Relaxed structures: Pnma Ni2Si(100) on P63/mmc Ru(10-11)

3 cells of Ni2Si(100) on 6 of Ru(10-11), with [01-1] along [1-210]; the film is strained by +2.4% and −0.9% in the plane and −0.7% along its normal. The learned potential PET-MAD placed the film on the substrate, for up to three pairs of terminations. DFT then relaxed up to 6 Å on each side of the interface, with the rest of the substrate held and the rest of the film rigid, and the same atoms of each slab alone.

The interface (60 Ni, 72 Ru and 30 Si atoms), relaxed in r2SCAN+rVV10:
162
Lattice="-8.0975 0 0 -2.6992 -9.7305 0 0 0 38.4" pbc="T T F"
Ru -8.099 -5.038 7.61
Ru -5.4 -5.038 7.61
Ru -2.7 -5.038 7.61
Ru -6.749 -0.173 7.61
Ru -4.05 -0.173 7.61
Ru -1.351 -0.173 7.61
Ru -9.447 -7.259 7.894
Ru -6.748 -7.259 7.894
Ru -4.049 -7.259 7.894
Ru -8.098 -2.393 7.894
Ru -5.398 -2.393 7.894
Ru -2.699 -2.393 7.894
Ru -8.1 -8.813 9.566
Ru -5.4 -8.813 9.566
Ru -2.701 -8.813 9.566
Ru -6.75 -3.947 9.566
Ru -4.051 -3.947 9.566
Ru -1.352 -3.947 9.566
Ru -8.098 -6.187 9.87
Ru -5.399 -6.187 9.87
Ru -2.7 -6.187 9.87
Ru -6.748 -1.321 9.87
Ru -4.049 -1.321 9.87
Ru -1.35 -1.321 9.87
Ru -9.448 -7.674 11.619
Ru -6.749 -7.674 11.619
Ru -4.049 -7.674 11.619
Ru -8.098 -2.808 11.619
Ru -5.399 -2.808 11.619
Ru -2.7 -2.808 11.619
Ru -9.448 -5.054 11.956
Ru -6.748 -5.054 11.956
Ru -4.049 -5.054 11.956
Ru -8.098 -0.189 11.956
Ru -5.399 -0.189 11.956
Ru -2.7 -0.189 11.956
Ru -8.099 -6.525 13.649
Ru -5.391 -6.53 13.655
Ru -2.704 -6.524 13.664
Ru -6.747 -1.695 13.653
Ru -4.043 -1.692 13.665
Ru -1.348 -1.687 13.665
Ru -9.453 -8.797 13.979
Ru -6.749 -8.794 13.97
Ru -4.05 -8.793 13.968
Ru -8.098 -3.937 13.996
Ru -5.39 -3.939 14.003
Ru -2.706 -3.935 13.999
Ru -9.457 -5.397 15.725
Ru -5.394 -0.555 15.655
Ru -8.096 -0.519 15.68
Ru -2.701 -0.517 15.685
Ru -6.742 -5.394 15.751
Ru -4.032 -5.406 15.808
Ru -8.107 -7.687 15.968
Ru -5.398 -7.619 16.014
Ru -2.709 -7.637 16.033
Ru -6.732 -2.8 16.07
Ru -4.036 -2.827 16.134
Ru -1.365 -2.782 16.106
Ru -6.785 -9.177 17.608
Ru -9.408 -9.178 17.652
Ru -4.046 -9.129 17.697
Ru -8.101 -4.287 17.697
Ru -5.407 -4.353 17.857
Ru -2.683 -4.345 17.939
Ru -9.358 -6.612 18.008
Ru -6.817 -6.631 18.036
Ru -5.406 -1.707 18.05
Ru -8.086 -1.6 18.029
Ru -2.673 -1.596 18.046
Ru -4.089 -6.615 18.16
Si -7.051 -3.179 19.556
Si -3.785 -2.965 19.606
Si -8.065 -9.566 19.702
Ni -5.83 -8.524 19.738
Ni -1.268 -2.689 19.845
Ni -8.115 -5.283 19.929
Si -1.289 -0.279 19.907
Ni -10.227 -8.6 20.029
Si -2.398 -6.339 19.961
Si -6.009 -6.309 20.22
Ni -4.203 -5.04 20.189
Ni -5.529 -1.966 20.593
Ni -3.257 -0.989 20.841
Ni -7.963 -7.526 20.862
Ni -1.959 -4.462 21.102
Ni -4.193 -7.512 21.245
Ni -7.874 -1.265 21.301
Ni -6.253 -4.329 21.418
Ni -3.938 -3.261 22.018
Ni -5.69 -0.019 22.041
Si -6.314 -8.712 22.067
Si -1.829 -2.287 22.116
Ni -2.022 -6.666 22.165
Si -8.168 -5.5 22.197
Si -10.43 -8.833 22.36
Si -4.019 -5.48 22.487
Ni -6.101 -6.526 22.719
Si -5.935 -2.252 22.733
Ni -1.656 -0.045 22.685
Ni -8.015 -3.308 22.812
Ni -3.831 -1.169 23.339
Ni -8.268 -7.682 23.388
Ni -2.099 -4.44 23.452
Ni -3.749 -7.463 23.78
Ni -5.526 -4.234 23.813
Ni -7.414 -0.893 23.789
Ni -5.981 -8.575 24.382
Ni -7.776 -5.336 24.438
Ni -1.506 -2.083 24.411
Si -8.05 -9.627 24.566
Si -9.834 -6.398 24.586
Si -3.566 -3.115 24.577
Si -4.004 -9.619 25.028
Si -5.803 -6.375 25.028
Si -7.603 -3.132 25.028
Ni -10.037 -8.574 25.182
Ni -3.739 -5.331 25.182
Ni -5.538 -2.087 25.182
Ni -7.828 -7.471 25.81
Ni -1.53 -4.227 25.81
Ni -3.329 -0.984 25.81
Ni -4.32 -7.683 26.214
Ni -6.119 -4.44 26.214
Ni -7.919 -1.196 26.214
Ni -2.085 -6.551 26.822
Ni -3.885 -3.307 26.822
Ni -5.684 -0.064 26.822
Si -6.324 -8.756 27.05
Si -8.123 -5.513 27.05
Si -1.825 -2.269 27.05
Si -10.357 -8.736 27.453
Si -4.059 -5.493 27.453
Si -5.859 -2.249 27.453
Ni -6.131 -6.552 27.663
Ni -7.93 -3.308 27.663
Ni -1.632 -0.065 27.663
Ni -8.362 -7.685 28.219
Ni -2.064 -4.441 28.219
Ni -3.864 -1.198 28.219
Ni -3.821 -7.468 28.564
Ni -5.621 -4.225 28.564
Ni -7.42 -0.981 28.564
Ni -5.997 -8.561 29.314
Ni -7.797 -5.318 29.314
Ni -1.499 -2.074 29.314
Ni -10.065 -8.573 29.827
Ni -3.767 -5.33 29.827
Ni -5.566 -2.086 29.827
Si -8.047 -9.604 29.888
Si -9.846 -6.361 29.888
Si -3.548 -3.117 29.888
Si -4.041 -9.637 30.025
Si -5.84 -6.393 30.025
Si -7.64 -3.15 30.025
Ni -7.863 -7.428 30.551
Ni -1.565 -4.185 30.551
Ni -3.365 -0.941 30.551
Ni -4.045 -7.551 30.866
Ni -5.845 -4.307 30.866
Ni -7.644 -1.063 30.866

The strained slab of Pnma Ni2Si(100) alone (60 Ni and 30 Si atoms), relaxed in r2SCAN+rVV10:
90
Lattice="-8.0975 0 0 -2.6992 -9.7305 0 0 0 25.6" pbc="T T F"
Si -8.136 -9.666 7.301
Ni -6.072 -8.611 7.293
Si -1.838 -6.423 7.301
Ni -7.871 -5.368 7.293
Si -3.637 -3.179 7.301
Ni -1.573 -2.124 7.293
Si -4.108 -9.67 7.716
Si -5.907 -6.426 7.716
Si -7.706 -3.183 7.716
Ni -10.134 -8.622 7.799
Ni -3.836 -5.378 7.799
Ni -5.635 -2.135 7.799
Ni -8.001 -7.531 8.341
Ni -1.702 -4.287 8.341
Ni -3.502 -1.044 8.341
Ni -4.266 -7.665 8.779
Ni -6.066 -4.422 8.78
Ni -7.865 -1.178 8.78
Si -6.337 -8.746 9.598
Ni -2.096 -6.553 9.565
Si -8.136 -5.503 9.598
Ni -3.896 -3.31 9.564
Si -1.838 -2.259 9.598
Ni -5.695 -0.066 9.565
Si -10.396 -8.76 10.05
Si -4.098 -5.517 10.051
Si -5.897 -2.273 10.051
Ni -6.163 -6.557 10.203
Ni -7.962 -3.314 10.203
Ni -1.664 -0.07 10.203
Ni -8.349 -7.666 10.84
Ni -2.051 -4.423 10.84
Ni -3.851 -1.179 10.84
Ni -3.764 -7.444 11.268
Ni -5.564 -4.2 11.268
Ni -7.363 -0.957 11.268
Ni -5.989 -8.573 11.883
Ni -7.789 -5.33 11.883
Ni -1.491 -2.086 11.883
Si -8.05 -9.617 12.055
Si -9.849 -6.373 12.055
Si -3.551 -3.13 12.055
Si -4.008 -9.617 12.498
Si -5.808 -6.373 12.498
Si -7.607 -3.13 12.498
Ni -10.041 -8.572 12.653
Ni -3.743 -5.328 12.653
Ni -5.542 -2.085 12.653
Ni -7.832 -7.468 13.28
Ni -1.534 -4.225 13.28
Ni -3.334 -0.981 13.28
Ni -4.324 -7.681 13.684
Ni -6.124 -4.438 13.684
Ni -7.923 -1.194 13.684
Ni -2.09 -6.549 14.292
Ni -3.889 -3.305 14.292
Ni -5.688 -0.062 14.292
Si -6.328 -8.754 14.52
Si -8.128 -5.51 14.52
Si -1.829 -2.267 14.52
Si -10.362 -8.734 14.923
Si -4.064 -5.491 14.923
Si -5.863 -2.247 14.923
Ni -6.135 -6.55 15.133
Ni -7.934 -3.306 15.133
Ni -1.636 -0.063 15.133
Ni -8.367 -7.683 15.69
Ni -2.069 -4.439 15.69
Ni -3.868 -1.196 15.69
Ni -3.826 -7.466 16.035
Ni -5.625 -4.223 16.035
Ni -7.425 -0.979 16.035
Ni -6.002 -8.559 16.785
Ni -7.801 -5.316 16.785
Ni -1.503 -2.072 16.785
Ni -10.069 -8.571 17.298
Ni -3.771 -5.327 17.298
Ni -5.571 -2.084 17.298
Si -8.051 -9.602 17.358
Si -9.851 -6.358 17.358
Si -3.553 -3.115 17.358
Si -4.045 -9.634 17.495
Si -5.845 -6.391 17.495
Si -7.644 -3.147 17.495
Ni -7.867 -7.426 18.021
Ni -1.569 -4.182 18.021
Ni -3.369 -0.939 18.021
Ni -4.05 -7.548 18.336
Ni -5.849 -4.305 18.336
Ni -7.649 -1.061 18.336

The interface (60 Ni, 72 Ru and 30 Si atoms), relaxed in r2SCAN+rVV10:
162
Lattice="-8.0975 0 0 -2.6992 -9.7305 0 0 0 38.4" pbc="T T F"
Ru -8.099 -5.038 7.585
Ru -5.4 -5.038 7.585
Ru -2.7 -5.038 7.585
Ru -6.749 -0.173 7.585
Ru -4.05 -0.173 7.585
Ru -1.351 -0.173 7.585
Ru -9.447 -7.259 7.869
Ru -6.748 -7.259 7.869
Ru -4.049 -7.259 7.869
Ru -8.098 -2.393 7.869
Ru -5.398 -2.393 7.869
Ru -2.699 -2.393 7.869
Ru -8.1 -8.813 9.541
Ru -5.4 -8.813 9.541
Ru -2.701 -8.813 9.541
Ru -6.75 -3.947 9.541
Ru -4.051 -3.947 9.541
Ru -1.352 -3.947 9.541
Ru -8.098 -6.187 9.845
Ru -5.399 -6.187 9.845
Ru -2.7 -6.187 9.845
Ru -6.748 -1.321 9.845
Ru -4.049 -1.321 9.845
Ru -1.35 -1.321 9.845
Ru -9.448 -7.674 11.594
Ru -6.749 -7.674 11.594
Ru -4.049 -7.674 11.594
Ru -8.098 -2.808 11.594
Ru -5.399 -2.808 11.594
Ru -2.7 -2.808 11.594
Ru -9.448 -5.054 11.931
Ru -6.748 -5.054 11.931
Ru -4.049 -5.054 11.931
Ru -8.098 -0.189 11.931
Ru -5.399 -0.189 11.931
Ru -2.7 -0.189 11.931
Ru -2.695 -6.551 13.629
Ru -8.094 -6.546 13.626
Ru -6.753 -1.668 13.636
Ru -4.039 -1.679 13.622
Ru -1.352 -1.682 13.636
Ru -5.394 -6.545 13.651
Ru -6.75 -8.79 13.944
Ru -9.447 -8.804 13.972
Ru -4.059 -8.794 13.973
Ru -8.088 -3.946 13.955
Ru -5.402 -3.931 13.961
Ru -2.698 -3.935 13.957
Ru -9.42 -5.402 15.679
Ru -6.727 -5.396 15.711
Ru -4.033 -5.378 15.668
Ru -8.14 -0.563 15.737
Ru -5.393 -0.55 15.664
Ru -2.711 -0.516 15.681
Ru -8.062 -7.676 16.007
Ru -2.723 -7.668 16.013
Ru -6.753 -2.775 16.027
Ru -4.037 -2.787 15.997
Ru -5.396 -7.661 16.091
Ru -1.371 -2.799 16.056
Ru -9.488 -9.177 17.567
Ru -8.046 -4.331 17.699
Ru -5.356 -4.304 17.662
Ru -6.804 -9.171 17.762
Ru -4.03 -9.176 17.836
Ru -2.657 -4.318 17.76
Ru -9.365 -6.575 17.945
Ru -3.981 -6.521 17.935
Ru -8.129 -1.777 18.041
Ru -5.462 -1.675 18.034
Ru -2.741 -1.667 17.969
Ru -6.667 -6.507 18.386
Si -2.485 -8.113 19.556
Ni -4.121 -3.001 19.555
Ni -8.584 -9.397 19.697
Ni -6.569 -3.875 19.814
Ni -2.543 -5.889 19.869
Si -6.61 -8.308 20.041
Si -4.649 -5.114 20.039
Si -8.573 -4.962 19.961
Ni -4.581 -7.381 20.185
Si -2.017 -1.801 20.175
Ni -0.172 -0.506 20.169
Si -6.29 -1.752 20.451
Ni -8.664 -7.199 20.645
Ni -4.095 -0.863 20.674
Ni -2.441 -3.892 20.947
Ni -6.492 -6.022 21.223
Ni -8.266 -2.801 21.301
Ni -4.839 -9.406 21.434
Ni -4.993 -3.209 21.813
Ni -9.433 -9.585 21.931
Ni -3.209 -6.321 22.011
Ni -7.173 -8.482 22.278
Ni -8.96 -5.231 22.283
Ni -2.676 -1.98 22.462
Si -5.145 -7.426 22.579
Si -6.944 -4.206 22.606
Si -0.612 -0.916 22.587
Si -9.234 -7.439 22.849
Si -4.71 -0.954 22.869
Si -2.911 -4.213 23.081
Ni -6.726 -1.984 23.246
Ni -3.164 -8.473 23.28
Ni -4.998 -5.234 23.296
Ni -7.228 -6.401 23.723
Ni -5.428 -9.606 23.805
Ni -8.957 -3.138 23.758
Ni -4.353 -2.826 24.234
Ni -8.785 -9.324 24.251
Ni -2.464 -6.128 24.284
Ni -4.753 -7.241 24.886
Ni -6.552 -3.997 24.886
Ni -0.254 -0.754 24.886
Si -6.818 -8.284 25.041
Si -8.617 -5.04 25.041
Si -2.319 -1.797 25.041
Si -2.768 -8.284 25.48
Si -4.568 -5.04 25.48
Si -6.367 -1.797 25.48
Ni -8.801 -7.239 25.634
Ni -2.503 -3.996 25.634
Ni -4.302 -0.752 25.634
Ni -4.806 -9.366 26.214
Ni -6.606 -6.123 26.214
Ni -8.405 -2.879 26.214
Ni -9.333 -9.56 26.679
Ni -3.035 -6.316 26.679
Ni -4.835 -3.073 26.679
Ni -7.147 -8.456 27.301
Ni -8.947 -5.212 27.301
Ni -2.648 -1.969 27.301
Si -5.084 -7.405 27.38
Si -6.884 -4.162 27.38
Si -0.586 -0.918 27.38
Si -9.112 -7.398 27.947
Si -2.814 -4.154 27.947
Si -4.614 -0.911 27.947
Ni -3.085 -8.441 27.982
Ni -4.885 -5.197 27.982
Ni -6.684 -1.954 27.982
Ni -5.283 -9.566 28.61
Ni -7.082 -6.323 28.61
Ni -8.882 -3.079 28.61
Ni -8.847 -9.366 29.159
Ni -2.549 -6.122 29.159
Ni -4.348 -2.879 29.159
Ni -4.711 -7.2 29.606
Ni -6.511 -3.957 29.606
Ni -0.213 -0.713 29.606
Si -6.695 -8.227 30.18
Si -8.494 -4.984 30.18
Si -2.196 -1.74 30.18
Si -2.698 -8.247 30.265
Ni -8.729 -7.211 30.286
Si -4.497 -5.004 30.265
Ni -2.431 -3.967 30.286
Si -6.297 -1.76 30.265
Ni -4.23 -0.724 30.286
Ni -4.688 -9.279 30.891
Ni -6.488 -6.036 30.891
Ni -8.287 -2.792 30.891

The strained slab of Pnma Ni2Si(100) alone (60 Ni and 30 Si atoms), relaxed in r2SCAN+rVV10:
90
Lattice="-8.0975 0 0 -2.6992 -9.7305 0 0 0 25.6" pbc="T T F"
Ni -8.719 -9.276 7.117
Ni -2.421 -6.033 7.117
Ni -4.221 -2.789 7.117
Si -6.754 -8.246 7.725
Si -8.554 -5.003 7.725
Si -2.256 -1.759 7.725
Si -2.62 -8.225 7.76
Ni -4.673 -7.215 7.764
Si -4.419 -4.982 7.76
Ni -6.472 -3.971 7.764
Si -6.219 -1.738 7.76
Ni -8.272 -0.728 7.764
Ni -8.731 -7.192 8.385
Ni -2.433 -3.948 8.385
Ni -4.232 -0.705 8.385
Ni -4.769 -9.366 8.872
Ni -6.569 -6.122 8.872
Ni -8.368 -2.879 8.872
Ni -9.341 -9.588 9.419
Ni -3.042 -6.345 9.419
Ni -4.842 -3.101 9.419
Ni -7.117 -8.445 10.014
Ni -8.916 -5.202 10.014
Ni -2.618 -1.958 10.014
Si -5.045 -7.401 10.107
Si -6.845 -4.157 10.107
Si -0.546 -0.913 10.107
Si -9.148 -7.426 10.574
Si -2.85 -4.183 10.574
Si -4.649 -0.939 10.574
Ni -3.095 -8.464 10.781
Ni -4.894 -5.22 10.781
Ni -6.694 -1.977 10.781
Ni -5.313 -9.581 11.339
Ni -7.113 -6.337 11.339
Ni -8.912 -3.093 11.339
Ni -8.789 -9.343 11.815
Ni -2.491 -6.1 11.815
Ni -4.29 -2.856 11.815
Ni -4.729 -7.239 12.431
Ni -6.528 -3.995 12.431
Ni -0.23 -0.752 12.431
Si -6.793 -8.282 12.587
Si -8.593 -5.038 12.587
Si -2.295 -1.795 12.587
Si -2.744 -8.282 13.025
Si -4.543 -5.038 13.025
Si -6.343 -1.795 13.025
Ni -8.776 -7.237 13.18
Ni -2.478 -3.994 13.18
Ni -4.278 -0.75 13.18
Ni -4.782 -9.364 13.759
Ni -6.581 -6.121 13.759
Ni -8.381 -2.877 13.759
Ni -9.309 -9.558 14.224
Ni -3.011 -6.314 14.224
Ni -4.81 -3.071 14.224
Ni -7.123 -8.453 14.847
Ni -8.922 -5.21 14.847
Ni -2.624 -1.966 14.847
Si -5.06 -7.403 14.926
Si -6.859 -4.159 14.926
Si -0.561 -0.916 14.926
Ni -3.061 -8.439 15.528
Si -9.088 -7.396 15.492
Ni -4.86 -5.195 15.528
Si -2.79 -4.152 15.492
Ni -6.66 -1.952 15.528
Si -4.589 -0.909 15.492
Ni -5.258 -9.564 16.156
Ni -7.058 -6.321 16.156
Ni -8.857 -3.077 16.156
Ni -8.822 -9.364 16.705
Ni -2.524 -6.12 16.705
Ni -4.324 -2.877 16.705
Ni -4.687 -7.198 17.151
Ni -6.486 -3.955 17.151
Ni -8.286 -0.711 17.151
Si -6.67 -8.225 17.725
Si -8.47 -4.982 17.725
Si -2.172 -1.738 17.725
Si -2.673 -8.245 17.811
Ni -8.705 -7.209 17.831
Si -4.473 -5.002 17.811
Ni -2.407 -3.965 17.831
Si -6.272 -1.758 17.811
Ni -4.206 -0.722 17.831
Ni -4.664 -9.277 18.437
Ni -6.463 -6.034 18.437
Ni -8.263 -2.79 18.437

The interface (60 Ni, 72 Ru and 30 Si atoms), relaxed in r2SCAN+rVV10:
162
Lattice="-8.0975 0 0 -2.6992 -9.7305 0 0 0 38.4" pbc="T T F"
Ru -8.099 -5.038 7.663
Ru -5.4 -5.038 7.663
Ru -2.7 -5.038 7.663
Ru -6.749 -0.173 7.663
Ru -4.05 -0.173 7.663
Ru -1.351 -0.173 7.663
Ru -9.447 -7.259 7.948
Ru -6.748 -7.259 7.948
Ru -4.049 -7.259 7.948
Ru -8.098 -2.393 7.948
Ru -5.398 -2.393 7.948
Ru -2.699 -2.393 7.948
Ru -8.1 -8.813 9.62
Ru -5.4 -8.813 9.62
Ru -2.701 -8.813 9.62
Ru -6.75 -3.947 9.62
Ru -4.051 -3.947 9.62
Ru -1.352 -3.947 9.62
Ru -8.098 -6.187 9.924
Ru -5.399 -6.187 9.924
Ru -2.7 -6.187 9.924
Ru -6.748 -1.321 9.924
Ru -4.049 -1.321 9.924
Ru -1.35 -1.321 9.924
Ru -9.448 -7.674 11.673
Ru -6.749 -7.674 11.673
Ru -4.049 -7.674 11.673
Ru -8.098 -2.808 11.673
Ru -5.399 -2.808 11.673
Ru -2.7 -2.808 11.673
Ru -9.448 -5.054 12.01
Ru -6.748 -5.054 12.01
Ru -4.049 -5.054 12.01
Ru -8.098 -0.189 12.01
Ru -5.399 -0.189 12.01
Ru -2.7 -0.189 12.01
Ru -8.094 -6.554 13.716
Ru -5.404 -6.554 13.712
Ru -2.699 -6.561 13.707
Ru -6.742 -1.676 13.707
Ru -4.049 -1.669 13.718
Ru -1.351 -1.667 13.708
Ru -9.445 -8.803 14.047
Ru -8.105 -3.936 14.03
Ru -5.402 -3.935 14.027
Ru -2.707 -3.935 14.016
Ru -6.751 -8.797 14.064
Ru -4.056 -8.805 14.057
Ru -9.461 -5.408 15.748
Ru -4.055 -5.426 15.735
Ru -6.761 -5.411 15.76
Ru -8.083 -0.534 15.777
Ru -5.393 -0.51 15.794
Ru -2.7 -0.51 15.829
Ru -2.683 -7.677 16.142
Ru -6.718 -2.806 16.058
Ru -4.052 -2.751 16.091
Ru -1.365 -2.787 16.057
Ru -8.105 -7.659 16.168
Ru -5.401 -7.658 16.169
Ru -8.178 -4.299 17.743
Ru -5.342 -4.304 17.735
Ru -2.749 -4.286 17.651
Ru -9.453 -9.162 17.908
Ru -6.739 -9.165 17.868
Ru -4.014 -9.203 17.858
Ru -8.059 -1.813 17.938
Ru -6.784 -6.462 18.112
Ru -4.005 -6.52 18.052
Ru -5.406 -1.699 18.106
Ru -9.523 -6.474 18.151
Ru -2.647 -1.733 18.206
Ni -5.322 -7.779 19.588
Ni -6.67 -4.292 19.696
Ni -2.73 -8.128 19.845
Si -4.12 -3.003 19.848
Ni -8.25 -7.582 19.87
Ni -1.992 -4.123 19.864
Ni -8.191 -0.729 19.88
Ni -4.122 -0.67 20.069
Ni -4.406 -5.212 20.299
Si -4.696 -9.569 20.601
Si -8.261 -2.974 20.58
Si -2.332 -6.196 20.71
Ni -6.145 -2.068 20.671
Si -8.895 -9.541 20.758
Si -6.45 -6.297 20.762
Ni -2.204 -2.022 21.148
Ni -8.425 -5.284 21.275
Ni -6.713 -8.517 21.502
Ni -4.253 -7.318 21.806
Ni -6.227 -4.202 22.011
Ni -8.005 -0.912 22.112
Ni -9.226 -7.666 22.224
Ni -2.792 -4.452 22.267
Ni -4.57 -1.158 22.405
Ni -8.651 -3.264 22.889
Ni -2.311 -0.033 22.895
Ni -6.872 -6.512 23.018
Si -4.745 -5.474 23.107
Si -6.511 -2.246 23.136
Si -3 -8.694 23.199
Si -2.597 -2.264 23.365
Si -8.884 -5.462 23.472
Si -7.043 -8.746 23.65
Ni -2.788 -6.497 23.798
Ni -4.58 -3.305 23.801
Ni -6.401 -0.019 23.805
Ni -5.02 -7.65 24.301
Ni -6.881 -4.403 24.361
Ni -0.606 -1.203 24.375
Ni -2.215 -4.123 24.744
Ni -8.544 -7.378 24.752
Ni -3.969 -0.959 24.788
Ni -2.654 -8.546 25.434
Ni -4.453 -5.303 25.434
Ni -6.253 -2.059 25.434
Si -4.719 -9.589 25.589
Si -6.518 -6.345 25.589
Si -8.318 -3.102 25.589
Si -8.767 -9.589 26.028
Si -2.469 -6.345 26.028
Si -4.268 -3.102 26.028
Ni -6.701 -8.543 26.194
Ni -8.501 -5.3 26.194
Ni -2.203 -2.056 26.194
Ni -4.508 -7.431 26.777
Ni -6.307 -4.187 26.777
Ni -8.107 -0.944 26.777
Ni -9.032 -7.622 27.204
Ni -2.734 -4.378 27.204
Ni -4.533 -1.134 27.204
Ni -6.86 -6.526 27.88
Ni -8.659 -3.282 27.88
Ni -2.361 -0.039 27.88
Si -2.994 -8.72 27.963
Si -4.793 -5.477 27.963
Si -6.593 -2.233 27.963
Si -7.029 -8.71 28.5
Ni -2.811 -6.52 28.479
Si -8.828 -5.466 28.5
Ni -4.61 -3.277 28.479
Si -2.53 -2.223 28.5
Ni -6.41 -0.033 28.479
Ni -4.947 -7.622 29.258
Ni -6.746 -4.379 29.258
Ni -0.448 -1.135 29.258
Ni -8.669 -7.484 29.685
Ni -2.371 -4.241 29.685
Ni -4.171 -0.997 29.685
Ni -2.706 -8.57 30.218
Ni -4.506 -5.326 30.218
Ni -6.305 -2.083 30.218
Si -4.784 -9.625 30.348
Si -6.583 -6.382 30.348
Si -8.383 -3.138 30.348
Si -8.761 -9.602 30.729
Si -2.463 -6.358 30.729
Si -4.263 -3.115 30.729
Ni -6.723 -8.56 30.81
Ni -8.523 -5.316 30.81
Ni -2.225 -2.073 30.81

The strained slab of Pnma Ni2Si(100) alone (60 Ni and 30 Si atoms), relaxed in r2SCAN+rVV10:
90
Lattice="-8.0975 0 0 -2.6992 -9.7305 0 0 0 25.6" pbc="T T F"
Ni -4.716 -7.489 7.219
Ni -6.515 -4.246 7.22
Ni -8.313 -1.002 7.219
Ni -8.601 -7.405 7.534
Ni -2.303 -4.161 7.534
Ni -4.103 -0.918 7.534
Si -4.772 -9.608 7.99
Si -6.571 -6.365 7.991
Si -8.371 -3.121 7.99
Si -8.795 -9.59 8.071
Si -2.495 -6.346 8.076
Si -4.295 -3.103 8.076
Ni -2.698 -8.543 8.306
Ni -4.498 -5.3 8.306
Ni -6.297 -2.056 8.306
Ni -6.709 -8.524 8.712
Ni -8.508 -5.28 8.712
Ni -2.209 -2.037 8.712
Ni -4.515 -7.429 9.543
Ni -6.313 -4.185 9.543
Ni -8.113 -0.941 9.543
Ni -9.111 -7.68 9.898
Ni -2.813 -4.437 9.898
Ni -4.612 -1.194 9.898
Ni -6.858 -6.526 10.375
Ni -8.657 -3.282 10.375
Ni -2.359 -0.039 10.375
Si -2.994 -8.717 10.682
Si -4.794 -5.474 10.682
Si -6.593 -2.23 10.682
Si -7.088 -8.741 10.947
Si -8.888 -5.498 10.948
Si -2.589 -2.254 10.948
Ni -2.821 -6.528 11.339
Ni -4.62 -3.285 11.339
Ni -6.419 -0.041 11.339
Ni -5.109 -7.687 11.882
Ni -6.909 -4.443 11.882
Ni -0.611 -1.199 11.882
Ni -8.487 -7.386 12.294
Ni -2.189 -4.142 12.294
Ni -3.989 -0.898 12.294
Ni -2.653 -8.546 12.961
Ni -4.453 -5.302 12.961
Ni -6.252 -2.059 12.961
Si -4.718 -9.589 13.117
Si -6.518 -6.345 13.117
Si -8.317 -3.102 13.117
Si -8.766 -9.589 13.555
Si -2.468 -6.345 13.555
Si -4.267 -3.102 13.555
Ni -6.701 -8.543 13.721
Ni -8.5 -5.3 13.721
Ni -2.202 -2.056 13.721
Ni -4.507 -7.43 14.305
Ni -6.306 -4.187 14.305
Ni -8.106 -0.943 14.305
Ni -9.031 -7.621 14.732
Ni -2.733 -4.378 14.732
Ni -4.532 -1.134 14.732
Ni -6.859 -6.525 15.408
Ni -8.658 -3.282 15.408
Ni -2.36 -0.038 15.408
Si -2.993 -8.72 15.49
Si -4.793 -5.476 15.49
Si -6.592 -2.233 15.49
Si -7.028 -8.71 16.028
Ni -2.81 -6.52 16.006
Si -8.827 -5.466 16.028
Ni -4.61 -3.277 16.006
Si -2.529 -2.223 16.028
Ni -6.409 -0.033 16.006
Ni -4.946 -7.622 16.786
Ni -6.745 -4.379 16.786
Ni -0.448 -1.135 16.786
Ni -8.669 -7.484 17.213
Ni -2.37 -4.241 17.213
Ni -4.17 -0.997 17.213
Ni -2.705 -8.57 17.745
Ni -4.505 -5.326 17.745
Ni -6.304 -2.083 17.745
Si -4.783 -9.625 17.876
Si -6.582 -6.382 17.876
Si -8.382 -3.138 17.876
Si -8.76 -9.602 18.257
Ni -6.722 -8.559 18.337
Si -2.462 -6.358 18.257
Ni -8.522 -5.316 18.337
Si -4.262 -3.115 18.257
Ni -2.224 -2.072 18.337
